Relaxed surfaces of NiP (Pbca)

Miller indices refer to the conventional cell with roughly a = 6.0 Å, b = 4.9 Å, c = 6.9 Å. A slab's termination, or an adsorbate's site, needn't be the most stable one. Unless it was free, the lattice is the bulk crystal's, which may come from another functional.

A (111) slab (24 Ni and 24 P atoms), relaxed in r2SCAN with the first 16 atoms held:
48
Lattice="7.7141 0 0 3.051 7.8393 0 0 0 23.3954" pbc="T T F"
Ni 6.331 2.981 10.297
Ni 7.764 6.846 10.397
P 4.125 2.755 10.562
P 8.51 2.549 10.937
Ni 0.949 0.291 10.972
Ni 2.382 4.156 11.072
P 6.456 0.189 11.305
P 4.586 6.042 11.715
P 6.179 7.822 11.68
P 8.972 5.836 12.09
Ni 5.333 1.868 12.324
Ni 6.766 5.733 12.424
P 6.918 3.476 12.458
P 3.589 3.27 12.833
Ni 3.001 7.018 12.999
Ni 1.383 3.043 13.099
P 2.875 2.249 7.211
Ni 1.715 4.126 7.229
P 7.318 4.773 7.198
P 3.909 4.299 7.519
P 6.824 2.775 7.947
Ni 1.049 1.822 8.284
Ni 6.231 6.416 8.343
P 4.816 0.067 8.41
Ni 4.719 2.314 8.405
P 4.356 7.578 8.677
P 2.331 5.277 8.991
Ni 9.936 7.469 9.17
Ni 8.245 4.029 9.293
Ni 3.042 0.917 9.642
Ni 4.401 4.863 9.78
P 6.518 5.137 10.075
P 1.196 0.887 13.32
Ni 3.313 1.162 13.615
Ni 4.672 5.107 13.753
Ni 7.184 1.996 14.102
Ni 8.543 6.394 14.225
P 5.384 0.747 14.405
P 6.41 6.286 14.718
Ni 2.995 3.711 14.99
P 2.898 5.957 14.985
Ni 6.665 4.203 15.111
Ni 4.534 7.448 15.052
P 8.604 3.249 15.448
P 3.805 1.726 15.877
P 8.11 1.251 16.198
Ni 5.999 1.899 16.166
P 4.839 3.775 16.184

A (111) slab with H added as an adsorbate (1 H, 24 Ni and 24 P atoms), relaxed in r2SCAN with the first 25 atoms held:
49
Lattice="7.7141 0 0 3.051 7.8393 0 0 0 23.3954" pbc="T T F"
P 7.318 4.773 5.948
P 2.875 2.249 5.961
Ni 1.715 4.126 5.979
P 3.909 4.299 6.269
P 6.824 2.775 6.697
Ni 1.049 1.821 7.034
Ni 6.231 6.416 7.093
P 4.816 0.067 7.16
Ni 4.719 2.314 7.155
P 4.356 7.578 7.427
P 2.331 5.277 7.741
Ni 9.936 7.469 7.92
Ni 8.245 4.029 8.043
Ni 3.042 0.917 8.392
Ni 4.401 4.863 8.53
P 6.518 5.137 8.825
Ni 6.331 2.981 9.047
Ni 7.764 6.846 9.147
P 4.125 2.755 9.312
Ni 0.949 0.291 9.722
P 8.51 2.549 9.687
Ni 2.382 4.156 9.822
P 6.456 0.189 10.055
P 6.179 7.822 10.43
P 4.586 6.042 10.465
P 8.988 5.818 10.891
Ni 5.276 1.907 11.093
Ni 6.74 5.712 11.176
P 6.837 3.445 11.305
P 3.579 3.378 11.647
Ni 2.95 7.035 11.746
Ni 1.332 3.193 11.886
P 1.181 0.956 12.002
Ni 3.283 1.218 12.423
Ni 4.655 5.181 12.566
Ni 7.178 1.949 12.888
Ni 8.542 6.404 12.986
P 5.351 0.745 13.138
Ni 6.932 4.364 13.449
P 6.413 6.464 13.479
Ni 3.021 3.714 13.768
P 2.879 5.992 13.769
Ni 4.501 7.51 13.774
P 8.638 3.286 14.278
P 5.103 3.799 14.557
P 3.782 1.811 14.716
P 8.093 1.286 14.978
Ni 5.944 1.788 14.954
H 4.95 4.553 15.745

A (111) slab with H added as an adsorbate (1 H, 24 Ni and 24 P atoms), relaxed in r2SCAN with the first 25 atoms held:
49
Lattice="7.7141 0 0 3.051 7.8393 0 0 0 23.3954" pbc="T T F"
P 7.318 4.773 5.948
P 2.875 2.249 5.961
Ni 1.715 4.126 5.979
P 3.909 4.299 6.269
P 6.824 2.775 6.697
Ni 1.049 1.821 7.034
Ni 6.231 6.416 7.093
P 4.816 0.067 7.16
Ni 4.719 2.314 7.155
P 4.356 7.578 7.427
P 2.331 5.277 7.741
Ni 9.936 7.469 7.92
Ni 8.245 4.029 8.043
Ni 3.042 0.917 8.392
Ni 4.401 4.863 8.53
P 6.518 5.137 8.825
Ni 6.331 2.981 9.047
Ni 7.764 6.846 9.147
P 4.125 2.755 9.312
Ni 0.949 0.291 9.722
P 8.51 2.549 9.687
Ni 2.382 4.156 9.822
P 6.456 0.189 10.055
P 6.179 7.822 10.43
P 4.586 6.042 10.465
P 8.978 5.809 10.915
Ni 5.257 1.926 11.124
Ni 6.723 5.713 11.201
P 6.825 3.471 11.335
P 3.581 3.39 11.71
Ni 2.926 7.079 11.751
Ni 1.363 3.222 11.857
P 1.239 0.984 11.953
Ni 3.363 0.983 12.456
Ni 4.606 5.229 12.555
Ni 7.258 1.979 12.865
Ni 8.496 6.419 13.015
P 5.477 0.744 13.177
P 6.344 6.45 13.501
Ni 6.724 4.318 13.649
P 2.847 6.087 13.784
Ni 4.459 7.57 13.766
Ni 2.962 3.86 13.85
P 8.577 3.324 14.265
P 3.837 1.936 14.502
Ni 5.992 2.048 14.862
P 4.914 3.96 14.91
P 8.092 1.326 15.015
H 3.291 1.341 15.662

A (111) slab (24 Ni and 24 P atoms), relaxed in r2SCAN with the first 25 atoms held:
48
Lattice="7.7141 0 0 3.051 7.8393 0 0 0 23.3954" pbc="T T F"
P 7.318 4.773 5.948
P 2.875 2.249 5.961
Ni 1.715 4.126 5.979
P 3.909 4.299 6.269
P 6.824 2.775 6.697
Ni 1.049 1.821 7.034
Ni 6.231 6.416 7.093
P 4.816 0.067 7.16
Ni 4.719 2.314 7.155
P 4.356 7.578 7.427
P 2.331 5.277 7.741
Ni 9.936 7.469 7.92
Ni 8.245 4.029 8.043
Ni 3.042 0.917 8.392
Ni 4.401 4.863 8.53
P 6.518 5.137 8.825
Ni 6.331 2.981 9.047
Ni 7.764 6.846 9.147
P 4.125 2.755 9.312
Ni 0.949 0.291 9.722
P 8.51 2.549 9.687
Ni 2.382 4.156 9.822
P 6.456 0.189 10.055
P 6.179 7.822 10.43
P 4.586 6.042 10.465
P 8.976 5.813 10.906
Ni 5.28 1.913 11.092
Ni 6.728 5.715 11.194
P 6.816 3.467 11.36
P 3.579 3.37 11.691
Ni 2.936 7.057 11.74
Ni 1.339 3.186 11.863
P 1.215 0.955 11.962
Ni 3.306 1.182 12.399
Ni 4.627 5.192 12.54
Ni 7.218 1.923 12.873
Ni 8.504 6.426 13
P 5.365 0.775 13.195
P 6.371 6.391 13.493
Ni 6.733 4.262 13.628
Ni 4.48 7.518 13.749
Ni 2.968 3.781 13.797
P 2.853 6.024 13.758
P 8.582 3.269 14.27
P 3.824 1.826 14.664
P 4.909 3.881 14.844
Ni 6.018 1.988 14.909
P 8.11 1.268 14.99

A (111) slab with S added as an adsorbate (24 Ni, 24 P and 1 S atoms), relaxed in r2SCAN with the first 25 atoms held:
49
Lattice="7.7141 0 0 3.051 7.8393 0 0 0 23.3954" pbc="T T F"
P 7.318 4.773 5.948
P 2.875 2.249 5.961
Ni 1.715 4.126 5.979
P 3.909 4.299 6.269
P 6.824 2.775 6.697
Ni 1.049 1.821 7.034
Ni 6.231 6.416 7.093
P 4.816 0.067 7.16
Ni 4.719 2.314 7.155
P 4.356 7.578 7.427
P 2.331 5.277 7.741
Ni 9.936 7.469 7.92
Ni 8.245 4.029 8.043
Ni 3.042 0.917 8.392
Ni 4.401 4.863 8.53
P 6.518 5.137 8.825
Ni 6.331 2.981 9.047
Ni 7.764 6.846 9.147
P 4.125 2.755 9.312
Ni 0.949 0.291 9.722
P 8.51 2.549 9.687
Ni 2.382 4.156 9.822
P 6.456 0.189 10.055
P 6.179 7.822 10.43
P 4.586 6.042 10.465
P 9.001 5.829 10.89
Ni 5.296 1.893 11.09
Ni 6.764 5.717 11.138
P 6.864 3.48 11.316
P 3.598 3.298 11.638
Ni 1.4 3.006 11.85
Ni 2.98 7.026 11.759
Ni 3.257 1.109 12.381
Ni 4.733 5.124 12.477
P 1.072 0.865 12.569
Ni 7.122 2.187 13.031
Ni 8.562 6.426 13.027
P 5.395 0.764 13.108
P 6.353 6.602 13.414
Ni 6.907 4.559 13.511
P 2.962 5.886 13.659
Ni 3.218 3.687 13.815
P 8.754 3.645 14.119
Ni 2.045 0.278 14.519
P 3.739 1.707 14.669
P 5.296 3.695 14.717
Ni 5.909 1.608 15.04
P 8.143 1.737 15.089
S 3.604 6.744 15.419

A (111) slab with S added as an adsorbate (24 Ni, 24 P and 1 S atoms), relaxed in r2SCAN with the first 25 atoms held:
49
Lattice="7.7141 0 0 3.051 7.8393 0 0 0 23.3954" pbc="T T F"
P 7.318 4.773 5.948
P 2.875 2.249 5.961
Ni 1.715 4.126 5.979
P 3.909 4.299 6.269
P 6.824 2.775 6.697
Ni 1.049 1.821 7.034
Ni 6.231 6.416 7.093
P 4.816 0.067 7.16
Ni 4.719 2.314 7.155
P 4.356 7.578 7.427
P 2.331 5.277 7.741
Ni 9.936 7.469 7.92
Ni 8.245 4.029 8.043
Ni 3.042 0.917 8.392
Ni 4.401 4.863 8.53
P 6.518 5.137 8.825
Ni 6.331 2.981 9.047
Ni 7.764 6.846 9.147
P 4.125 2.755 9.312
Ni 0.949 0.291 9.722
P 8.51 2.549 9.687
Ni 2.382 4.156 9.822
P 6.456 0.189 10.055
P 6.179 7.822 10.43
P 4.586 6.042 10.465
P 9.012 5.826 10.929
Ni 5.29 1.923 11.047
Ni 6.768 5.697 11.173
P 6.855 3.453 11.338
P 3.599 3.397 11.691
Ni 2.942 7.052 11.83
Ni 1.372 3.185 11.922
P 1.176 0.967 11.984
Ni 3.279 1.224 12.354
Ni 4.715 5.171 12.479
P 5.34 0.693 12.941
Ni 7.152 1.931 12.915
Ni 8.536 6.345 13.071
Ni 6.86 4.258 13.527
P 6.384 6.33 13.457
Ni 4.631 7.562 13.775
Ni 3.216 3.744 13.906
P 3.035 6.015 13.96
P 8.739 3.367 14.26
P 3.786 1.644 14.592
P 8.165 1.339 14.919
P 5.326 3.354 14.854
Ni 5.96 1.143 14.978
S 9.187 6.711 15.25

A (111) slab (24 Ni and 24 P atoms), relaxed in r2SCAN with the first 25 atoms held:
48
Lattice="7.7141 0 0 3.051 7.8393 0 0 0 23.3954" pbc="T T F"
P 7.318 4.773 5.948
P 2.875 2.249 5.961
Ni 1.715 4.126 5.979
P 3.909 4.299 6.269
P 6.824 2.775 6.697
Ni 1.049 1.821 7.034
Ni 6.231 6.416 7.093
P 4.816 0.067 7.16
Ni 4.719 2.314 7.155
P 4.356 7.578 7.427
P 2.331 5.277 7.741
Ni 9.936 7.469 7.92
Ni 8.245 4.029 8.043
Ni 3.042 0.917 8.392
Ni 4.401 4.863 8.53
P 6.518 5.137 8.825
Ni 6.331 2.981 9.047
Ni 7.764 6.846 9.147
P 4.125 2.755 9.312
Ni 0.949 0.291 9.722
P 8.51 2.549 9.687
Ni 2.382 4.156 9.822
P 6.456 0.189 10.055
P 6.179 7.822 10.43
P 4.586 6.042 10.465
P 9.012 5.82 10.922
Ni 5.271 1.91 11.079
Ni 6.77 5.75 11.172
P 6.849 3.481 11.287
P 3.567 3.331 11.693
Ni 3.003 7.001 11.708
Ni 1.353 3.114 11.907
Ni 3.244 1.143 12.327
P 1.042 0.907 12.439
Ni 4.76 5.095 12.51
Ni 7.052 2.152 12.995
P 5.33 0.76 13.097
Ni 8.687 6.453 13.057
Ni 7.072 4.501 13.397
P 6.493 6.518 13.471
P 3.189 6.143 13.775
Ni 3.226 3.736 13.89
Ni 1.87 0.007 14.253
P 8.775 3.494 14.25
P 3.606 1.607 14.595
P 5.38 3.709 14.564
P 8.054 1.506 14.983
Ni 5.802 1.612 15.009
